Relaxed surfaces of Sc8CN3 (R-3m)

Miller indices refer to the conventional cell with roughly a = 6.5 Å, c = 16.1 Å. A slab's termination, or an adsorbate's site, needn't be the most stable one. Unless it was free, the lattice is the bulk crystal's, which may come from another functional.

A (0001) slab (2 C, 6 N and 16 Sc atoms), relaxed in RPBE:
24
Lattice="6.5571 0 0 -3.2786 5.6786 0 0 0 22.8011" pbc="T T F"
Sc 1.623 0.937 7.431
Sc 4.934 0.937 7.431
Sc 3.279 3.804 7.431
Sc 0 3.786 7.473
N 0 1.895 8.705
C 3.279 1.893 8.653
N -1.638 4.731 8.705
N 1.638 4.731 8.705
Sc 0 0 9.904
Sc -1.636 2.841 9.915
Sc 1.636 2.841 9.915
Sc 0 5.675 9.915
Sc 0 1.897 12.886
Sc 3.279 1.893 12.897
Sc -1.636 4.73 12.886
Sc 1.636 4.73 12.886
C 0 0 14.148
N -1.638 2.84 14.097
N 1.638 2.84 14.097
N 0 5.677 14.097
Sc 0 3.786 15.328
Sc 1.655 0.956 15.37
Sc 4.902 0.956 15.37
Sc 3.279 3.767 15.37

A (0001) slab with H added as an adsorbate (2 C, 1 H, 6 N and 16 Sc atoms), relaxed in RPBE with the first 12 atoms held:
25
Lattice="6.5571 0 0 -3.2786 5.6786 0 0 0 22.8011" pbc="T T F"
Sc 1.623 0.937 6.181
Sc 4.934 0.937 6.181
Sc 0 3.786 6.223
Sc 3.279 3.804 6.181
C 3.279 1.893 7.403
N 0 1.895 7.455
N -1.638 4.731 7.455
N 1.638 4.731 7.455
Sc 0 0 8.654
Sc -1.636 2.841 8.665
Sc 1.636 2.841 8.665
Sc 0 5.675 8.665
Sc 0.002 1.898 11.617
Sc -1.622 4.734 11.636
Sc 1.626 4.734 11.636
Sc 3.28 1.878 11.65
N 3.28 0 12.868
N -1.636 2.84 12.855
N 1.639 2.84 12.855
C 3.28 5.673 12.879
Sc 1.624 0.97 14.12
Sc 4.936 0.968 14.12
Sc 0.002 3.762 14.086
Sc 3.279 3.77 14.087
H -0.001 1.931 15.107

A (0001) slab with H added as an adsorbate (2 C, 1 H, 6 N and 16 Sc atoms), relaxed in RPBE with the first 12 atoms held:
25
Lattice="6.5571 0 0 -3.2786 5.6786 0 0 0 22.8011" pbc="T T F"
Sc 1.623 0.937 6.181
Sc 4.934 0.937 6.181
Sc 0 3.786 6.223
Sc 3.279 3.804 6.181
C 3.279 1.893 7.403
N 0 1.895 7.455
N -1.638 4.731 7.455
N 1.638 4.731 7.455
Sc 0 0 8.654
Sc -1.636 2.841 8.665
Sc 1.636 2.841 8.665
Sc 0 5.675 8.665
Sc 3.279 1.895 11.632
Sc -1.642 4.728 11.629
Sc 1.642 4.728 11.629
Sc 0 1.901 11.664
N 3.279 0 12.764
N -1.636 2.839 12.853
N 1.636 2.839 12.853
C 3.279 5.675 12.932
Sc 1.719 0.93 14.119
Sc 4.838 0.93 14.119
Sc 3.279 3.739 14.085
Sc 0 3.848 14.084
H 0 5.619 15.289

A (0001) slab with OH added as an adsorbate (2 C, 1 H, 6 N, 1 O and 16 Sc atoms), relaxed in RPBE with the first 12 atoms held:
26
Lattice="6.5571 0 0 -3.2786 5.6786 0 0 0 22.8011" pbc="T T F"
Sc 1.623 0.937 6.181
Sc 4.934 0.937 6.181
Sc 0 3.786 6.223
Sc 3.279 3.804 6.181
C 3.279 1.893 7.403
N 0 1.895 7.455
N -1.638 4.731 7.455
N 1.638 4.731 7.455
Sc 0 0 8.654
Sc -1.636 2.841 8.665
Sc 1.636 2.841 8.665
Sc 0 5.675 8.665
Sc 0.012 1.905 11.64
Sc -1.632 4.728 11.61
Sc 1.635 4.716 11.64
Sc 3.265 1.901 11.659
N -1.635 2.849 12.858
N 1.637 2.841 12.86
C -3.274 5.676 12.872
N -0.006 5.67 12.858
Sc 1.647 0.923 14.13
Sc 4.909 0.952 14.077
Sc -0.014 3.794 14.1
Sc 3.303 3.792 14.13
O -1.61 4.715 15.351
H -1.567 4.691 16.319

A (0001) slab with OH added as an adsorbate (2 C, 1 H, 6 N, 1 O and 16 Sc atoms), relaxed in RPBE with the first 12 atoms held:
26
Lattice="6.5571 0 0 -3.2786 5.6786 0 0 0 22.8011" pbc="T T F"
Sc 1.623 0.937 6.181
Sc 4.934 0.937 6.181
Sc 0 3.786 6.223
Sc 3.279 3.804 6.181
C 3.279 1.893 7.403
N 0 1.895 7.455
N -1.638 4.731 7.455
N 1.638 4.731 7.455
Sc 0 0 8.654
Sc -1.636 2.841 8.665
Sc 1.636 2.841 8.665
Sc 0 5.675 8.665
Sc 3.278 1.891 11.624
Sc -1.636 4.734 11.634
Sc 1.635 4.734 11.634
Sc 0 1.903 11.67
N 3.278 0.002 12.78
N -1.637 2.845 12.857
N 1.637 2.845 12.856
C 3.278 5.674 12.971
Sc 3.278 3.724 14.041
Sc 1.715 0.955 14.126
Sc 4.841 0.955 14.126
Sc 0 3.818 14.104
O -0.003 5.569 15.428
H -0.004 5.544 16.399

A (0001) slab with N added as an adsorbate (2 C, 7 N and 16 Sc atoms), relaxed in RPBE with the first 12 atoms held:
25
Lattice="6.5571 0 0 -3.2786 5.6786 0 0 0 22.8011" pbc="T T F"
Sc 1.623 0.937 6.181
Sc 4.934 0.937 6.181
Sc 0 3.786 6.223
Sc 3.279 3.804 6.181
C 3.279 1.893 7.403
N 0 1.895 7.455
N -1.638 4.731 7.455
N 1.638 4.731 7.455
Sc 0 0 8.654
Sc -1.636 2.841 8.665
Sc 1.636 2.841 8.665
Sc 0 5.675 8.665
Sc -0.004 1.911 11.609
Sc 3.274 1.87 11.675
Sc -1.605 4.765 11.656
Sc 1.597 4.765 11.656
N 3.274 0.028 12.783
N 1.667 2.881 12.828
N 4.881 2.882 12.828
C 3.274 5.649 12.848
Sc 3.274 3.788 14.055
Sc 1.546 1.033 14.193
Sc 5.001 1.032 14.193
Sc -0.006 3.709 14.168
N -0.005 1.95 15.117

A (0001) slab with N added as an adsorbate (2 C, 7 N and 16 Sc atoms), relaxed in RPBE with the first 12 atoms held:
25
Lattice="6.5571 0 0 -3.2786 5.6786 0 0 0 22.8011" pbc="T T F"
Sc 1.623 0.937 6.181
Sc 4.934 0.937 6.181
Sc 0 3.786 6.223
Sc 3.279 3.804 6.181
C 3.279 1.893 7.403
N 0 1.895 7.455
N -1.638 4.731 7.455
N 1.638 4.731 7.455
Sc 0 0 8.654
Sc -1.636 2.841 8.665
Sc 1.636 2.841 8.665
Sc 0 5.675 8.665
Sc 3.279 1.892 11.603
Sc -1.641 4.729 11.611
Sc 1.641 4.729 11.611
Sc 0 1.904 11.704
N 3.279 0.008 12.585
N 1.675 2.852 12.886
N 4.882 2.852 12.886
C 3.279 5.645 12.984
Sc 3.279 3.74 14.039
Sc 0 3.904 14.139
Sc 1.768 0.889 14.158
Sc 4.789 0.889 14.158
N 0 5.624 15.2

A (0001) slab with O added as an adsorbate (2 C, 6 N, 1 O and 16 Sc atoms), relaxed in r2SCAN with the first 12 atoms held:
25
Lattice="6.4891 0 0 -3.2445 5.6197 0 0 0 22.7294" pbc="T T F"
Sc 1.606 0.927 6.177
Sc 4.884 0.927 6.177
Sc 0 3.746 6.221
Sc 3.245 3.766 6.177
N 0 1.876 7.449
C 3.245 1.873 7.406
N -1.62 4.682 7.449
N 1.62 4.682 7.449
Sc 0 0 8.632
Sc -1.617 2.813 8.647
Sc 1.617 2.813 8.647
Sc 0 5.613 8.647
Sc -1.609 4.675 11.54
Sc 0.028 1.893 11.611
Sc 3.225 1.885 11.636
Sc 1.62 4.649 11.611
C 6.479 0.006 12.783
N -1.611 2.798 12.769
N 1.63 2.805 12.755
N 0.016 5.616 12.769
Sc 4.865 0.938 14.023
Sc 1.639 0.846 14.114
Sc -0.054 3.778 14.1
Sc 3.331 3.777 14.114
O -1.584 4.661 15.029

A (0001) slab (2 C, 6 N and 16 Sc atoms), relaxed in r2SCAN:
24
Lattice="6.4891 0 0 -3.2445 5.6197 0 0 0 22.7294" pbc="T T F"
Sc 1.605 0.927 7.428
Sc 4.884 0.927 7.428
Sc 3.245 3.766 7.428
Sc 0 3.746 7.473
N 0 1.876 8.701
C 3.245 1.873 8.657
N -1.62 4.682 8.701
N 1.62 4.682 8.701
Sc 0 0 9.883
Sc -1.616 2.813 9.897
Sc 1.616 2.813 9.897
Sc 0 5.613 9.897
Sc 0 1.88 12.832
Sc 3.245 1.873 12.847
Sc -1.616 4.68 12.832
Sc 1.616 4.68 12.832
N -1.62 2.811 14.029
N 1.62 2.811 14.029
N 0 5.617 14.029
C 0 0 14.072
Sc 1.639 0.946 15.301
Sc 4.85 0.946 15.301
Sc 0 3.746 15.257
Sc 3.245 3.727 15.301

A (0001) slab with CNSc8 beyond the crystal's formula (4 C, 10 N and 32 Sc atoms), relaxed in r2SCAN:
46
Lattice="6.4891 0 0 0 11.2394 0 0 0 22.7294" pbc="T T F"
Sc 1.608 0.936 7.425
Sc 4.886 0.925 7.447
Sc 0.069 3.683 7.423
Sc 3.162 3.712 7.36
Sc 1.631 6.544 7.436
Sc 4.835 6.641 7.372
Sc 6.475 9.389 7.428
Sc 3.248 9.375 7.468
C 3.257 1.881 8.665
N 6.488 1.865 8.701
N 1.616 4.677 8.69
N 3.242 7.503 8.694
C 6.477 7.483 8.662
N 1.622 10.304 8.685
N 4.866 10.304 8.702
Sc 4.882 2.725 9.944
Sc 1.617 2.831 9.887
Sc 0.061 5.639 9.928
Sc 3.19 5.651 9.897
Sc 1.627 8.447 9.883
Sc 4.855 8.42 9.91
Sc 0.013 11.228 9.878
Sc 3.239 11.227 9.891
Sc 0.005 1.885 12.838
Sc 1.618 4.665 12.847
Sc 4.879 4.693 12.819
Sc 0.055 7.462 12.833
Sc 3.184 7.473 12.801
Sc 1.627 10.282 12.842
Sc 4.851 10.388 12.786
Sc 3.231 1.885 12.851
N 3.246 0.008 14.029
N 1.623 2.809 14.044
N 4.868 2.808 14.027
N 0.003 5.61 14.035
N 1.629 8.436 14.039
C 3.256 5.629 14.068
C 6.477 11.232 14.064
Sc 1.637 0.937 15.304
Sc 4.847 0.948 15.283
Sc 3.259 3.724 15.302
Sc 6.486 3.738 15.261
Sc 1.613 6.569 15.293
Sc 3.175 9.429 15.306
Sc 4.899 6.471 15.358
Sc 0.082 9.401 15.369

A (0001) slab with N6Sc16 beyond the crystal's formula (2 C, 12 N and 32 Sc atoms), relaxed in r2SCAN:
46
Lattice="6.4891 0 0 0 11.2394 0 0 0 22.7294" pbc="T T F"
Sc 1.59 0.921 7.437
Sc 4.899 0.921 7.437
Sc 3.245 3.793 7.445
Sc 1.695 6.502 7.407
Sc 4.794 6.502 7.407
Sc 0 9.43 7.415
Sc 0 3.759 7.497
Sc 3.245 9.347 7.48
C 3.245 1.874 8.639
N 0 1.881 8.698
N 1.612 4.69 8.719
N 4.877 4.69 8.719
N 3.245 7.482 8.722
N 1.616 10.291 8.709
N 4.874 10.291 8.709
Sc 3.245 0.001 9.883
Sc 1.623 2.803 9.894
Sc 4.866 2.803 9.894
Sc 0 5.553 9.933
Sc 3.245 5.635 9.887
Sc 1.674 8.46 9.92
Sc 4.815 8.46 9.92
Sc 0 11.225 9.898
Sc 0 1.94 12.797
Sc 3.245 1.858 12.842
Sc 1.623 4.69 12.835
Sc 4.866 4.69 12.835
Sc 0 7.508 12.831
Sc 3.245 7.492 12.847
Sc 1.674 10.272 12.809
Sc 4.815 10.272 12.809
N 3.245 0.011 14.007
N 1.612 2.803 14.011
N 4.877 2.803 14.011
N 0 5.612 14.031
N 1.616 8.442 14.02
N 4.874 8.442 14.02
C 3.245 5.619 14.091
Sc 0 3.734 15.233
Sc 3.245 9.385 15.249
Sc 1.695 0.991 15.322
Sc 4.794 0.991 15.322
Sc 3.245 3.7 15.284
Sc 1.59 6.572 15.292
Sc 4.899 6.572 15.292
Sc 0 9.303 15.314
